Relaxed surfaces of Bi3NbO7 (C2221)

Miller indices refer to the conventional cell with roughly a = 7.8 Å, b = 11.0 Å, c = 7.7 Å. A slab's termination, or an adsorbate's site, needn't be the most stable one. Unless it was free, the lattice is the bulk crystal's, which may come from another functional.

A (001) slab (12 Bi, 4 Nb and 28 O atoms), relaxed in r2SCAN with the first 17 atoms held:
44
Lattice="6.7314 0 0 -2.1195 6.389 0 0 0 28.5738" pbc="T T F"
Bi -0.949 3.23 11.328
O 2.716 1.341 12.758
O 4.264 3.763 12.871
Nb 2.275 3.152 13.165
Bi 4.386 6.077 13.165
O 2.229 5.232 13.458
O 0.417 3 13.572
Bi 3.364 0.116 15.002
O 5.512 0.881 15.068
O 2.786 2.848 15.068
Bi 5.561 3.159 15.134
O -0.922 5.524 15.068
O 1.896 5.048 16.564
O 0.348 2.626 16.677
Bi 0.225 0.312 16.971
Nb 2.337 3.237 16.971
O 2.383 1.157 17.264
O 2.998 2.747 7.515
Bi 3.25 0.342 7.602
Bi 5.315 3.251 7.696
O -0.927 5.535 7.928
O 5.244 1.058 7.966
O 0.43 2.697 8.936
O 1.971 5.096 8.866
Nb 2.265 3.291 9.221
Bi 0.171 0.272 9.383
O 2.51 1.099 9.522
O 4.348 3.517 9.614
O 1.973 3.471 11.192
Bi 1.264 6.289 11.267
O -0.931 5.574 11.355
O 5.347 1.019 11.533
O 4.115 3.398 17.572
O 1.596 3.617 18.831
O 5.714 0.693 19.05
Bi 1.272 6.358 19.013
Bi -1.002 3.245 19.313
O -0.864 5.477 19.272
O 2.964 1.611 20.283
Nb 2.212 3.326 20.576
O 4.281 3.872 20.767
Bi 4.343 6.075 20.806
O 2.256 5.321 20.888
O 0.6 2.919 21.282

A (010) slab (12 Bi, 4 Nb and 28 O atoms), relaxed in r2SCAN with the first 18 atoms held:
44
Lattice="7.6119 0 0 0 7.8797 0 0 0 28.199" pbc="T T F"
O 1.903 0 11.962
O 4.1 1.607 12.626
O 7.318 6.273 12.626
O 7.205 1.263 12.788
O 1.903 3.94 12.848
O 4.213 6.616 12.788
O 5.709 3.94 12.875
Bi 1.837 1.876 14.03
Bi 1.969 6.003 14.03
Bi 5.643 2.064 14.169
Bi 5.775 5.816 14.169
O 1.903 0 15.324
O 5.709 0 15.351
O 3.399 2.677 15.411
O 0.407 5.203 15.411
O 0.294 2.333 15.573
O 3.512 5.547 15.573
O 5.709 3.94 16.237
O 1.903 0 7.915
Bi 1.889 1.92 8.671
Bi 1.917 5.959 8.671
O 0.377 1.392 10.014
O 3.428 6.488 10.014
O 3.401 1.601 10.128
O 1.903 3.94 10.095
O 0.405 6.279 10.128
O 5.709 0 10.889
Nb 7.583 0.104 11.335
Nb 3.835 7.776 11.335
Bi 3.676 3.467 11.383
Bi 0.13 4.413 11.383
Bi 7.482 0.473 16.816
Bi 3.936 7.407 16.816
Nb 3.777 3.836 16.864
Nb 0.029 4.043 16.864
O 1.903 3.94 17.31
O 5.709 0 18.104
O 7.207 2.339 18.071
O 4.211 5.54 18.071
O 4.183 2.548 18.185
O 7.234 5.332 18.185
Bi 5.695 2.019 19.528
Bi 5.723 5.86 19.528
O 5.709 3.94 20.284

A (110) slab (12 Bi, 4 Nb and 28 O atoms), relaxed in r2SCAN with the first 19 atoms held:
44
Lattice="6.7314 0 0 0 7.6119 0 0 0 27.3742" pbc="T T F"
O 4.905 5.709 11.395
O 2.537 7.205 11.547
Nb 4.395 0 11.699
Bi 0.949 5.643 11.706
Bi 1.171 1.837 11.777
Nb 4.456 3.806 11.784
O 6.314 3.399 11.936
O 3.946 1.903 12.088
O 6.384 0.294 12.31
O 4.016 4.213 13.595
O 4.348 7.318 13.779
O 1.22 1.903 14.055
O 1.198 5.709 14.071
Bi 6.506 0 14.624
Bi 3.367 1.969 14.819
Bi 3.364 5.775 15.052
Bi 0.225 3.806 15.248
O 5.533 1.903 15.801
O 5.512 5.709 15.816
O 6.114 7.529 7.45
O 3.284 1.931 7.844
O 3.297 5.659 8.077
Bi 1.606 0.015 8.171
Bi 5.358 1.892 8.285
Bi 5.337 5.994 8.745
Bi 2.478 3.794 8.851
O 0.807 1.53 9.474
O 0.876 6.096 9.496
O 4.797 0.315 9.799
O 4.464 3.446 9.767
O 2.46 4.124 11.193
O 2.364 3.536 15.949
O 2.353 0.323 15.962
O 0.324 4.08 17.473
O 2.836 5.739 17.713
Nb 2.269 0.056 17.781
O 0.428 7.169 17.925
Bi 5.66 1.875 18.023
Bi 5.509 5.676 17.995
O 4.242 0.269 18.122
O 4.238 3.449 18.175
Nb 2.274 3.838 18.241
O 1.946 1.834 18.349
O 1.828 4.264 19.85

A (011) slab (24 Bi, 8 Nb and 56 O atoms), relaxed in r2SCAN with the first 38 atoms held:
88
Lattice="7.8797 0 0 0 13.3079 0 0 0 26.5905" pbc="T T F"
O 3.94 2.154 11.034
O 0 8.831 11.018
O 1.607 5.675 11.257
O 6.616 5.873 11.257
Bi 2.064 7.823 11.641
Bi 5.816 1.056 11.72
Bi 3.555 4.477 11.734
Nb 7.827 4.477 11.734
Bi 5.816 7.898 11.749
Bi 0.385 11.131 11.734
Nb 3.993 11.131 11.734
Bi 2.064 1.131 11.828
O 6.616 3.081 12.211
O 1.607 3.279 12.211
O 3.94 6.8 12.435
O 0 0.123 12.45
O 2.333 10.269 12.693
O 5.203 10.201 12.879
O 3.94 12.705 12.957
O 0 5.08 13.634
O 1.263 7.584 13.712
O 6.273 7.516 13.897
O 3.94 4.354 14.14
O 0 10.985 14.156
O 5.547 1.198 14.379
O 2.677 1.396 14.379
Bi 6.003 3.346 14.763
Bi 1.876 9.886 14.842
Nb 3.887 0 14.856
Bi 7.494 0 14.856
Bi 1.876 3.421 14.871
Nb 0.053 6.654 14.856
Bi 4.325 6.654 14.856
Bi 6.003 9.962 14.95
O 2.677 11.912 15.333
O 5.547 12.11 15.333
O 0 2.323 15.557
O 3.94 8.954 15.572
O 7.783 0.763 7.38
O 1.326 3.297 7.607
O 6.228 3.257 8.031
O 5.608 10.062 7.984
O 2.782 10.42 8.226
O 0.008 6.537 8.25
O 3.177 7.58 8.328
Nb 0.017 2.2 8.434
O 3.921 13.277 8.433
Bi 1.786 5.22 8.546
Bi 5.971 12.354 8.504
Bi 1.974 12.426 8.613
Nb 4.025 9.116 8.718
Bi 4.324 2.305 8.763
Bi 7.507 9.023 8.755
Bi 6.195 5.542 8.93
O 5.731 7.883 9.321
O 7.753 11.214 9.44
O 3.731 4.43 9.496
O 6.213 1.23 9.602
O 1.213 1.358 9.792
O 0.064 4.141 9.801
O 3.874 9.436 10.612
O 5.226 11.911 10.558
O 2.336 11.981 10.744
O 6.275 5.804 15.846
O 1.287 5.874 16.032
O 7.814 8.349 15.979
O 4.004 0.336 16.789
O 5.152 3.119 16.798
O 2.273 3.247 16.989
O 7.671 0.047 17.095
O 3.813 6.571 17.15
O 1.791 9.901 17.27
Bi 2.256 12.243 17.66
Bi 0.384 2.172 17.827
Bi 3.567 8.762 17.835
Nb 0.085 8.669 17.872
Bi 5.913 5.359 17.977
Bi 5.726 12.565 18.045
Bi 2.031 5.431 18.087
Nb 3.957 2.277 18.156
O 7.861 4.507 18.158
O 7.117 10.205 18.262
O 3.947 11.248 18.34
O 6.722 7.365 18.365
O 2.288 1.22 18.559
O 1.668 7.723 18.607
O 5.266 1.18 18.984
O 3.844 3.714 19.21
